Relaxed structures: W(110) on ZrO2(210) (polar orthorhombic hafnia structure)

The metal film is strained to fit the substrate, and the learned potential PET-MAD placed it. DFT then relaxed the substrate's upper half and the film's two nearest planes, with the rest of the film rigid.

The substrate's slab alone (32 O and 16 Zr atoms), relaxed in r2SCAN+rVV10:
48
Lattice="0 5.0843 0 -11.4129 0 0 0 0 28.8292" pbc="T T F"
O -1.14 0.905 5.537
O -6.975 1.186 5.5
Zr -5.427 0.148 6.143
O -3.834 1.357 6.306
Zr -11.19 2.089 6.309
O -9.582 0.937 6.485
O -3.708 3.948 6.546
O -9.53 3.463 6.623
Zr -7.883 2.297 6.917
O -6.193 3.498 6.89
Zr -2.205 0.109 7.046
O -0.918 3.475 7.254
O -5.745 0.954 7.963
O -0.275 0.999 8.043
Zr -4.341 2.63 7.973
Zr -9.827 4.919 8.22
O -8.247 1.211 8.626
O -2.832 1.285 8.72
O -8.144 3.771 8.846
O -2.765 3.809 9.026
Zr -1.084 2.549 9.271
O -10.61 3.28 9.332
Zr -6.64 0.007 9.559
O -5.507 3.253 9.575
O -10.098 0.754 10.287
Zr -8.906 2.48 10.34
Zr -2.984 0.078 10.595
O -4.902 0.753 10.562
O -1.333 1.314 10.899
O -7.379 1.206 11.067
O -1.276 3.873 11.183
O -7.277 3.732 11.284
Zr -5.676 2.395 11.679
O -3.824 3.588 11.843
O -9.779 3.515 11.924
Zr -11.181 0.106 11.955
O -3.202 0.995 12.627
Zr -1.909 2.693 12.857
O -9.332 0.975 12.969
Zr -7.628 4.842 12.971
O -5.994 0.941 13.276
O -0.407 1.435 13.368
O -5.928 3.501 13.414
O -0.264 3.927 13.601
Zr -4.329 4.671 13.564
Zr -10.09 2.708 13.743
O -2.96 3.502 14.357
O -8.55 3.749 14.394

The strained film alone (36 W atoms), relaxed in r2SCAN+rVV10:
36
Lattice="0 5.0843 0 -11.4129 0 0 0 0 28.8292" pbc="T T F"
W -2.281 0.13 16.228
W -11.158 0.695 16.228
W -8.621 1.26 16.228
W -6.085 1.825 16.228
W -3.549 2.39 16.228
W -1.013 2.955 16.228
W -9.889 3.52 16.228
W -7.353 4.085 16.228
W -4.817 4.65 16.228
W -6.723 0.406 18.498
W -4.186 0.971 18.498
W -1.65 1.536 18.498
W -10.527 2.101 18.498
W -7.991 2.666 18.498
W -5.455 3.231 18.498
W -2.918 3.796 18.498
W -0.382 4.361 18.498
W -9.259 4.926 18.498
W -2.285 0.122 20.826
W -11.162 0.687 20.826
W -8.626 1.252 20.826
W -6.09 1.817 20.826
W -3.554 2.382 20.826
W -1.017 2.947 20.826
W -9.894 3.512 20.826
W -7.358 4.077 20.826
W -4.822 4.642 20.826
W -6.724 0.405 23.061
W -4.188 0.97 23.061
W -1.651 1.535 23.061
W -10.528 2.1 23.061
W -7.992 2.665 23.061
W -5.456 3.229 23.061
W -2.919 3.794 23.061
W -0.383 4.359 23.061
W -9.26 4.924 23.061
